Relaxed structures from a DFT study of these cases:
- Ag (Fm-3m)
- pseudomorphic Ag on Fe(100)

They can include metastable forms and reference structures, such as a clean host or a free molecule. Learned potentials proposed many of the starting structures, and made any amorphous part.

A clean slab (Fe10, net moment 27.4 μB), relaxed in r2SCAN+rVV10 with the first 2 atoms held:
10
Lattice="2.8548 0 0 0 2.8548 0 0 0 34.8" pbc="T T F"
Fe 0 0 2
Fe 1.427 1.427 3.427
Fe 0 0 4.867
Fe 1.427 1.427 6.295
Fe 0 0 7.725
Fe 1.427 1.427 9.15
Fe 0 0 10.578
Fe 1.427 1.427 12.005
Fe 0 0 13.457
Fe 1.427 1.427 14.805

Whole layers (AgFe10, net moment 27.3 μB), relaxed in r2SCAN+rVV10 with the first 2 atoms held:
11
Lattice="2.8548 0 0 0 2.8548 0 0 0 34.8" pbc="T T F"
Fe 0 0 2
Fe 1.427 1.427 3.427
Fe 0 0 4.866
Fe 1.427 1.427 6.295
Fe 0 0 7.724
Fe 1.427 1.427 9.147
Fe 0 0 10.575
Fe 1.427 1.427 12.012
Fe 0 0 13.438
Fe 1.427 1.427 14.844
Ag 0 0 16.706

A clean slab (Fe10, net moment 23 μB), relaxed in PBEsol with the first 2 atoms held:
10
Lattice="2.7866 0 0 0 2.7866 0 0 0 33.9686" pbc="T T F"
Fe 0 0 1.952
Fe 1.393 1.393 3.346
Fe 0 0 4.76
Fe 1.393 1.393 6.157
Fe 0 0 7.539
Fe 1.393 1.393 8.94
Fe 0 0 10.323
Fe 1.393 1.393 11.718
Fe 0 0 13.136
Fe 1.393 1.393 14.508

Whole layers (AgFe10, net moment 22.6 μB), relaxed in PBEsol with the first 2 atoms held:
11
Lattice="2.7866 0 0 0 2.7866 0 0 0 33.9686" pbc="T T F"
Fe 0 0 1.952
Fe 1.393 1.393 3.346
Fe 0 0 4.76
Fe 1.393 1.393 6.155
Fe 0 0 7.536
Fe 1.393 1.393 8.939
Fe 0 0 10.32
Fe 1.393 1.393 11.719
Fe 0 0 13.108
Fe 1.393 1.393 14.524
Ag 0 0 16.384

A clean slab (Fe10, net moment 23.7 μB), relaxed in rev-vdW-DF2 with the first 2 atoms held:
10
Lattice="2.8129 0 0 0 2.8129 0 0 0 34.2891" pbc="T T F"
Fe 0 0 1.971
Fe 1.406 1.406 3.377
Fe 0 0 4.815
Fe 1.406 1.406 6.229
Fe 0 0 7.626
Fe 1.406 1.406 9.04
Fe 0 0 10.437
Fe 1.406 1.406 11.85
Fe 0 0 13.289
Fe 1.406 1.406 14.678

Whole layers (AgFe10, net moment 23.3 μB), relaxed in rev-vdW-DF2 with the first 2 atoms held:
11
Lattice="2.8129 0 0 0 2.8129 0 0 0 34.2891" pbc="T T F"
Fe 0 0 1.971
Fe 1.406 1.406 3.377
Fe 0 0 4.812
Fe 1.406 1.406 6.225
Fe 0 0 7.621
Fe 1.406 1.406 9.035
Fe 0 0 10.43
Fe 1.406 1.406 11.845
Fe 0 0 13.253
Fe 1.406 1.406 14.682
Ag 0 0 16.583

A clean slab (Fe10, net moment 25.1 μB), relaxed in RPBE with the first 2 atoms held:
10
Lattice="2.8608 0 0 0 2.8608 0 0 0 34.8731" pbc="T T F"
Fe 0 0 2.004
Fe 1.43 1.43 3.435
Fe 0 0 4.913
Fe 1.43 1.43 6.362
Fe 0 0 7.796
Fe 1.43 1.43 9.235
Fe 0 0 10.669
Fe 1.43 1.43 12.116
Fe 0 0 13.598
Fe 1.43 1.43 15.003

Whole layers (AgFe10, net moment 24.8 μB), relaxed in RPBE with the first 2 atoms held:
11
Lattice="2.8608 0 0 0 2.8608 0 0 0 34.8731" pbc="T T F"
Fe 0 0 2.004
Fe 1.43 1.43 3.435
Fe 0 0 4.911
Fe 1.43 1.43 6.36
Fe 0 0 7.794
Fe 1.43 1.43 9.232
Fe 0 0 10.659
Fe 1.43 1.43 12.109
Fe 0 0 13.557
Fe 1.43 1.43 15.012
Ag 0 0 16.975

Whole layers (Ag2Fe10, net moment 27.4 μB), relaxed in r2SCAN+rVV10 with the first 2 atoms held:
12
Lattice="2.8548 0 0 0 2.8548 0 0 0 34.8" pbc="T T F"
Fe 0 0 2
Fe 1.427 1.427 3.427
Fe 0 0 4.867
Fe 1.427 1.427 6.297
Fe 0 0 7.727
Fe 1.427 1.427 9.151
Fe 0 0 10.581
Fe 1.427 1.427 12.015
Fe 0 0 13.448
Fe 1.427 1.427 14.867
Ag 0 0 16.751
Ag 1.427 1.427 18.795

Whole layers (Ag2Fe10, net moment 22.7 μB), relaxed in PBEsol with the first 2 atoms held:
12
Lattice="2.7866 0 0 0 2.7866 0 0 0 33.9686" pbc="T T F"
Fe 0 0 1.952
Fe 1.393 1.393 3.346
Fe 0 0 4.762
Fe 1.393 1.393 6.157
Fe 0 0 7.541
Fe 1.393 1.393 8.941
Fe 0 0 10.325
Fe 1.393 1.393 11.723
Fe 0 0 13.124
Fe 1.393 1.393 14.523
Ag 0 0 16.422
Ag 1.393 1.393 18.498

Whole layers (Ag2Fe10, net moment 23.3 μB), relaxed in rev-vdW-DF2 with the first 2 atoms held:
12
Lattice="2.8129 0 0 0 2.8129 0 0 0 34.2891" pbc="T T F"
Fe 0 0 1.971
Fe 1.406 1.406 3.377
Fe 0 0 4.814
Fe 1.406 1.406 6.226
Fe 0 0 7.623
Fe 1.406 1.406 9.035
Fe 2.813 2.813 10.432
Fe 1.406 1.406 11.847
Fe 2.812 2.812 13.266
Fe 1.406 1.406 14.681
Ag 2.812 2.812 16.61
Ag 1.406 1.406 18.735

Whole layers (Ag2Fe10, net moment 24.8 μB), relaxed in RPBE with the first 2 atoms held:
12
Lattice="2.8608 0 0 0 2.8608 0 0 0 34.8731" pbc="T T F"
Fe 0 0 2.004
Fe 1.43 1.43 3.435
Fe 0 0 4.911
Fe 1.43 1.43 6.359
Fe 0 0 7.793
Fe 1.43 1.43 9.229
Fe 0 0 10.66
Fe 1.43 1.43 12.113
Fe 0 0 13.57
Fe 1.43 1.43 15.026
Ag 0 0 17.015
Ag 1.43 1.43 19.204

Whole layers (Ag3Fe10, net moment 27.2 μB), relaxed in r2SCAN+rVV10 with the first 2 atoms held:
13
Lattice="2.8548 0 0 0 2.8548 0 0 0 34.8" pbc="T T F"
Fe 0 0 2
Fe 1.427 1.427 3.427
Fe 0 0 4.864
Fe 1.427 1.427 6.291
Fe 0 0 7.719
Fe 1.427 1.427 9.139
Fe 0 0 10.565
Fe 1.427 1.427 11.996
Fe 0 0 13.429
Fe 1.427 1.427 14.824
Ag 0 0 16.696
Ag 1.427 1.427 18.771
Ag 0 0 20.814

Whole layers (Ag3Fe10, net moment 22.6 μB), relaxed in PBEsol with the first 2 atoms held:
13
Lattice="2.7866 0 0 0 2.7866 0 0 0 33.9686" pbc="T T F"
Fe 0 0 1.952
Fe 1.393 1.393 3.346
Fe 0 0 4.762
Fe 1.393 1.393 6.157
Fe 0 0 7.541
Fe 1.393 1.393 8.942
Fe 0 0 10.326
Fe 1.393 1.393 11.724
Fe 0 0 13.125
Fe 1.393 1.393 14.528
Ag 0 0 16.419
Ag 1.393 1.393 18.532
Ag 0 0 20.604

Whole layers (Ag3Fe10, net moment 23.3 μB), relaxed in rev-vdW-DF2 with the first 2 atoms held:
13
Lattice="2.8129 0 0 0 2.8129 0 0 0 34.2891" pbc="T T F"
Fe 0 0 1.971
Fe 1.406 1.406 3.377
Fe 0 0 4.815
Fe 1.406 1.406 6.228
Fe 0 0 7.625
Fe 1.406 1.406 9.038
Fe 0 0 10.435
Fe 1.406 1.406 11.85
Fe 0 0 13.27
Fe 1.406 1.406 14.689
Ag 0 0 16.613
Ag 1.406 1.406 18.766
Ag 0 0 20.889

Whole layers (Ag3Fe10, net moment 24.8 μB), relaxed in RPBE with the first 2 atoms held:
13
Lattice="2.8608 0 0 0 2.8608 0 0 0 34.8731" pbc="T T F"
Fe 0 0 2.004
Fe 1.43 1.43 3.435
Fe 0 0 4.911
Fe 1.43 1.43 6.359
Fe 0 0 7.794
Fe 1.43 1.43 9.23
Fe 0 0 10.662
Fe 1.43 1.43 12.114
Fe 0 0 13.572
Fe 1.43 1.43 15.028
Ag 0 0 17.014
Ag 1.43 1.43 19.235
Ag 0 0 21.424

Whole layers (AgFe10, net moment 27.9 μB), relaxed in r2SCAN+rVV10 with the first 2 atoms held:
11
Lattice="2.8548 0 0 0 2.8548 0 0 0 34.8" pbc="T T F"
Fe 0 0 2
Fe 1.427 1.427 3.427
Fe 2.854 0 4.865
Fe 1.426 1.427 6.297
Fe 2.853 0 7.722
Fe 1.425 1.427 9.143
Fe 2.852 0 10.582
Fe 1.425 1.427 12.01
Fe 2.852 2.853 13.408
Ag 1.42 1.426 15.258
Fe 0.054 2.853 17.12

Whole layers (AgFe10, net moment 23.4 μB), relaxed in PBEsol with the first 2 atoms held:
11
Lattice="2.7866 0 0 0 2.7866 0 0 0 33.9686" pbc="T T F"
Fe 0 0 1.952
Fe 1.393 1.393 3.346
Fe 0 0 4.764
Fe 1.393 1.393 6.15
Fe 0 0 7.54
Fe 1.393 1.393 8.935
Fe 2.786 0 10.318
Fe 1.393 1.393 11.725
Fe 0 0 13.102
Ag 1.393 1.393 14.98
Fe 0.001 0 16.838

Whole layers (AgFe10, net moment 24.1 μB), relaxed in rev-vdW-DF2 with the first 2 atoms held:
11
Lattice="2.8129 0 0 0 2.8129 0 0 0 34.2891" pbc="T T F"
Fe 0 0 1.971
Fe 1.406 1.406 3.377
Fe 0 0 4.816
Fe 1.407 1.406 6.22
Fe 0.001 0 7.623
Fe 1.407 1.406 9.028
Fe 0.001 0 10.431
Fe 1.407 1.406 11.857
Fe 0.001 0 13.253
Ag 1.407 1.406 15.161
Fe 0 0 17.06

Whole layers (AgFe10, net moment 25.7 μB), relaxed in RPBE with the first 2 atoms held:
11
Lattice="2.8608 0 0 0 2.8608 0 0 0 34.8731" pbc="T T F"
Fe 0 0 2.004
Fe 1.43 1.43 3.435
Fe 0 0 4.912
Fe 1.43 1.43 6.362
Fe 2.86 0 7.801
Fe 1.429 1.43 9.239
Fe 2.859 0 10.694
Fe 1.429 1.43 12.154
Fe 2.859 0 13.602
Ag 1.429 1.43 15.566
Fe 2.86 0 17.512
